Relaxed surfaces of Ta3Co3GaSb2 (Imm2)

Miller indices refer to the conventional cell with roughly a = 4.1 Å, b = 12.4 Å, c = 5.8 Å. A slab's termination, or an adsorbate's site, needn't be the most stable one. Unless it was free, the lattice is the bulk crystal's, which may come from another functional.

A (010) slab (6 Co, 2 Ga, 4 Sb and 6 Ta atoms), relaxed in RPBE:
18
Lattice="4.1782 0 0 0 5.9306 0 0 0 25.4767" pbc="T T F"
Sb 0 0.084 7.243
Ta 0 2.978 7.708
Co 2.089 4.393 7.675
Ta 2.089 5.893 9.523
Co 0 1.483 9.615
Ga 2.089 2.924 9.629
Ta 0 2.978 11.581
Sb 0 0.009 11.703
Co 2.089 4.451 11.693
Co 0 1.486 13.783
Sb 2.089 2.974 13.773
Ta 2.089 0.013 13.896
Ga 0 5.889 15.848
Co 2.089 4.448 15.862
Ta 0 2.928 15.953
Ta 2.089 0.013 17.769
Co 0 1.428 17.802
Sb 2.089 3.049 18.234

A (010) slab with H added as an adsorbate (12 Co, 4 Ga, 1 H, 8 Sb and 12 Ta atoms), relaxed in RPBE with the first 18 atoms held:
37
Lattice="4.1782 5.9306 0 -4.1782 5.9306 0 0 0 25.4767" pbc="T T F"
Sb 0 0.084 5.993
Sb 0 6.014 5.993
Co -2.089 4.393 6.425
Co 2.089 4.393 6.425
Ta 0 2.978 6.458
Ta 0 8.908 6.458
Ta -2.089 5.893 8.273
Ta 2.089 5.893 8.273
Co 0 1.483 8.365
Co 0 7.414 8.365
Ga -2.089 8.855 8.379
Ga 2.089 8.855 8.379
Ta 0 2.978 10.331
Ta 0 8.909 10.331
Co -2.089 4.451 10.443
Co 2.089 4.451 10.443
Sb 0 0.009 10.453
Sb 0 5.939 10.453
Co 0 1.491 12.527
Sb -2.093 2.973 12.522
Sb 2.092 2.973 12.525
Co 0 7.412 12.537
Ta -2.085 5.941 12.645
Ta 2.086 5.941 12.643
Co -2.095 4.447 14.611
Co 2.095 4.452 14.612
Ga 0.001 5.886 14.615
Ga 0.002 11.834 14.573
Ta -0.007 2.949 14.695
Ta 0.002 8.85 14.71
Ta -2.118 5.953 16.526
Ta 2.11 5.964 16.517
Co -0.002 1.424 16.558
Co 0.01 7.361 16.564
Sb -2.079 3.058 16.977
Sb 2.09 3.065 16.965
H -3.876 6.112 17.617

A (010) slab with N added as an adsorbate (12 Co, 4 Ga, 1 N, 8 Sb and 12 Ta atoms), relaxed in RPBE with the first 18 atoms held:
37
Lattice="4.1782 5.9306 0 -4.1782 5.9306 0 0 0 25.4767" pbc="T T F"
Sb 0 0.084 5.993
Sb 0 6.014 5.993
Co -2.089 4.393 6.425
Co 2.089 4.393 6.425
Ta 0 2.978 6.458
Ta 0 8.908 6.458
Ta -2.089 5.893 8.273
Ta 2.089 5.893 8.273
Co 0 1.483 8.365
Co 0 7.414 8.365
Ga -2.089 8.855 8.379
Ga 2.089 8.855 8.379
Ta 0 2.978 10.331
Ta 0 8.909 10.331
Co -2.089 4.451 10.443
Co 2.089 4.451 10.443
Sb 0 0.009 10.453
Sb 0 5.939 10.453
Co 0 1.498 12.516
Sb -2.072 8.902 12.522
Sb 2.072 8.902 12.522
Ta -2.063 5.939 12.646
Ta 2.063 5.939 12.646
Co 0 7.399 12.552
Ga 0 11.847 14.485
Co -2.124 4.455 14.61
Co 2.124 4.455 14.61
Ta 0 3.009 14.662
Ga 0 5.894 14.708
Ta 0 8.817 14.758
Co 0 1.59 16.535
Ta -2.268 5.837 16.599
Ta 2.268 5.837 16.599
Co 0 7.361 16.653
Sb -2.098 2.984 16.941
Sb 2.099 2.984 16.941
N 0 11.681 17.234
